Relaxed crystal structures

PdZr2SnTe2 (P-4m2), relaxed in r2SCAN:
{"group": "P-4m2", "cell": {"a": 4.023, "c": 8.495}, "sites": [["Pd", "1a", 0, 0, 0], ["Sn", "1b", 0.5, 0.5, 0], ["Zr", "2g", 0, 0.5, 0.2555], ["Te", "2g", 0, 0.5, 0.6278]]}

Mo5Sn (P4/nmm), relaxed in r2SCAN:
{"group": "P4/nmm", "origin": 2, "cell": {"a": 3.164, "c": 20.708}, "sites": [["Sn", "2c", 0.25, 0.25, 0.0714], ["Mo", "2c", 0.25, 0.25, 0.8358], ["Mo", "2c", 0.25, 0.25, 0.2331], ["Mo", "2c", 0.25, 0.25, 0.6882], ["Mo", "2c", 0.25, 0.25, 0.3848], ["Mo", "2c", 0.25, 0.25, 0.5368]]}

Mo5Sn (Cmcm), no spin, relaxed in r2SCAN:
{"group": "Cmcm", "cell": {"a": 3.158, "b": 41.187, "c": 3.171}, "sites": [["Sn", "4c", 0, 0.0349, 0.25], ["Mo", "4c", 0, 0.4189, 0.25], ["Mo", "4c", 0, 0.1159, 0.25], ["Mo", "4c", 0, 0.3445, 0.25], ["Mo", "4c", 0, 0.192, 0.25], ["Mo", "4c", 0, 0.2685, 0.25]]}

NbMo3ReSn (Cmcm), relaxed in r2SCAN:
{"group": "Cmcm", "cell": {"a": 3.143, "b": 42.299, "c": 3.158}, "sites": [["Sn", "4c", 0, 0.0338, 0.25], ["Nb", "4c", 0, 0.4171, 0.25], ["Re", "4c", 0, 0.1202, 0.25], ["Mo", "4c", 0, 0.3426, 0.25], ["Mo", "4c", 0, 0.1937, 0.25], ["Mo", "4c", 0, 0.2683, 0.25]]}

Ru2Rh2Al3Sn2 (Cmmm), relaxed in r2SCAN:
{"group": "Cmmm", "cell": {"a": 3.046, "b": 30.332, "c": 3.019}, "sites": [["Al", "2a", 0, 0, 0], ["Rh", "4j", 0, 0.4519, 0.5], ["Al", "4i", 0, 0.0987, 0], ["Ru", "4j", 0, 0.3544, 0.5], ["Sn", "4i", 0, 0.2022, 0]]}

Ru2Rh2Ga3Sn2 (Cmmm), relaxed in r2SCAN:
{"group": "Cmmm", "cell": {"a": 3.07, "b": 30.334, "c": 3.038}, "sites": [["Ga", "2a", 0, 0, 0], ["Rh", "4j", 0, 0.4519, 0.5], ["Ga", "4i", 0, 0.0993, 0], ["Ru", "4j", 0, 0.3541, 0.5], ["Sn", "4i", 0, 0.2025, 0]]}

Mg3Rh8In4Sn3 (Cmmm), relaxed in r2SCAN:
{"group": "Cmmm", "cell": {"a": 4.38, "b": 31.668, "c": 4.38}, "sites": [["Sn", "2a", 0, 0, 0], ["Mg", "2c", 0.5, 0, 0.5], ["Rh", "4i", 0, 0.4496, 0], ["Rh", "4j", 0, 0.0502, 0.5], ["Mg", "4i", 0, 0.1023, 0], ["Sn", "4j", 0, 0.3985, 0.5], ["Rh", "4i", 0, 0.3473, 0], ["Rh", "4j", 0, 0.1518, 0.5], ["In", "4i", 0, 0.2056, 0], ["In", "4j", 0, 0.2904, 0.5]]}

Mg3Rh8In4Sn3 (P4/mmm), no spin, relaxed in r2SCAN:
{"group": "P4/mmm", "cell": {"a": 4.398, "c": 15.903}, "sites": [["Mg", "1a", 0, 0, 0], ["Mg", "2h", 0.5, 0.5, 0.2032], ["Rh", "4i", 0, 0.5, 0.0997], ["Rh", "4i", 0, 0.5, 0.3012], ["In", "2g", 0, 0, 0.4108], ["In", "2h", 0.5, 0.5, 0.4089], ["Sn", "1c", 0.5, 0.5, 0], ["Sn", "2g", 0, 0, 0.2008]]}

Mg3Rh8Tl4Sn3 (P4/mmm), relaxed in r2SCAN:
{"group": "P4/mmm", "cell": {"a": 4.43, "c": 16.147}, "sites": [["Mg", "1a", 0, 0, 0], ["Mg", "2h", 0.5, 0.5, 0.1984], ["Rh", "4i", 0, 0.5, 0.0971], ["Rh", "4i", 0, 0.5, 0.2921], ["Tl", "2g", 0, 0, 0.4091], ["Tl", "2h", 0.5, 0.5, 0.4066], ["Sn", "1c", 0.5, 0.5, 0], ["Sn", "2g", 0, 0, 0.1962]]}

Mg3Ir8Tl4Sn3 (P4/mmm), relaxed in r2SCAN:
{"group": "P4/mmm", "cell": {"a": 4.427, "c": 16.261}, "sites": [["Mg", "1a", 0, 0, 0], ["Mg", "2h", 0.5, 0.5, 0.1997], ["Ir", "4i", 0, 0.5, 0.0976], ["Ir", "4i", 0, 0.5, 0.2941], ["Tl", "2g", 0, 0, 0.411], ["Tl", "2h", 0.5, 0.5, 0.4091], ["Sn", "1c", 0.5, 0.5, 0], ["Sn", "2g", 0, 0, 0.1976]]}

Mg3Rh8Tl4Sn3 (I4/mmm), relaxed in r2SCAN:
{"group": "I4/mmm", "cell": {"a": 4.429, "c": 32.332}, "sites": [["Mg", "2a", 0, 0, 0], ["Sn", "2b", 0, 0, 0.5], ["Rh", "8g", 0, 0.5, 0.0485], ["Sn", "4e", 0, 0, 0.0982], ["Mg", "4e", 0, 0, 0.4012], ["Rh", "8g", 0, 0.5, 0.1459], ["Tl", "4e", 0, 0, 0.2063], ["Tl", "4e", 0, 0, 0.2986]]}

Mg3Rh8Tl4Sn3 (R-3m), relaxed in r2SCAN:
{"group": "R-3m", "cell": {"a": 4.463, "c": 56.163}, "sites": [["Mg", "3a", 0, 0, 0], ["Sn", "3b", 0, 0, 0.5], ["Rh", "6c", 0, 0, 0.0464], ["Tl", "6c", 0, 0, 0.101], ["Rh", "6c", 0, 0, 0.1515], ["Mg", "6c", 0, 0, 0.2001], ["Sn", "6c", 0, 0, 0.3013], ["Rh", "6c", 0, 0, 0.3496], ["Tl", "6c", 0, 0, 0.403], ["Rh", "6c", 0, 0, 0.453]]}
